Relaxed surfaces of BiSnO2Cl (I4mm)

Miller indices refer to the conventional cell with roughly a = 3.9 Å, c = 12.8 Å. A slab's termination, or an adsorbate's site, needn't be the most stable one. Unless it was free, the lattice is the bulk crystal's, which may come from another functional.

A (100) slab (6 Bi, 6 Cl, 12 O and 6 Sn atoms), relaxed in r2SCAN+rVV10:
30
Lattice="3.8595 0 0 0 12.4935 0 0 0 24.1089" pbc="T T F"
Sn 0 3.981 7.175
O 1.93 4.99 7.172
Cl 0 7.738 7.306
O 1.93 11.254 7.339
Bi 0 12.351 7.409
Cl 1.93 1.581 8.879
Bi 1.93 6.331 8.852
O 0 4.975 9.053
Sn 1.93 10.077 9.218
O 0 11.307 9.217
Sn 0 3.908 11.005
O 1.93 5.047 11.049
Cl 0 7.757 11.107
O 1.93 11.324 11.145
Bi 0 0.044 11.29
Bi 1.93 6.291 12.819
Cl 1.93 1.51 13.002
O 0 5.077 12.964
Sn 1.93 10.154 13.104
O 0 11.293 13.06
Sn 0 3.83 14.89
O 1.93 5.06 14.892
O 1.93 11.221 15.056
Cl 0 7.827 15.23
Bi 0 0.085 15.257
Bi 1.93 6.105 16.7
Cl 1.93 1.491 16.803
O 0 5.007 16.77
Sn 1.93 10.228 16.934
O 0 11.237 16.937

A (100) slab (9 Bi, 9 Cl, 18 O and 9 Sn atoms), relaxed in r2SCAN+rVV10 with the first 15 atoms held:
45
Lattice="3.8595 0 0 0 12.4935 0 0 0 29.8982" pbc="T T F"
Cl 1.93 1.503 13.019
O 0 5.039 13.019
Bi 1.93 6.269 13.019
Sn 1.93 10.119 13.019
O 0 11.286 13.019
Bi 0 0.022 14.949
Sn 0 3.873 14.949
O 1.93 5.039 14.949
Cl 0 7.75 14.949
O 1.93 11.286 14.949
Cl 1.93 1.503 16.879
O 0 5.039 16.879
Bi 1.93 6.269 16.879
Sn 1.93 10.119 16.879
O 0 11.286 16.879
Sn 0 4.054 7.247
O 1.93 5.043 7.282
O 1.93 11.209 7.285
Cl 0 7.843 7.431
Bi 0 12.31 7.355
Cl 1.93 1.519 8.868
Bi 1.93 6.342 9.024
O 0 5.015 9.142
Sn 1.93 10.005 9.149
O 0 11.291 9.18
Sn 0 3.926 11.081
O 1.93 5.042 11.116
O 1.93 11.338 11.109
Bi 0 0.036 11.163
Cl 0 7.793 11.156
Bi 0 0.036 18.735
Cl 0 7.793 18.742
Sn 0 3.926 18.817
O 1.93 5.042 18.783
O 1.93 11.338 18.789
Sn 1.93 10.005 20.749
O 0 11.291 20.718
O 0 5.015 20.756
Bi 1.93 6.342 20.874
Cl 1.93 1.519 21.03
Cl 0 7.843 22.467
Bi 0 12.31 22.543
O 1.93 5.043 22.616
O 1.93 11.209 22.613
Sn 0 4.054 22.651
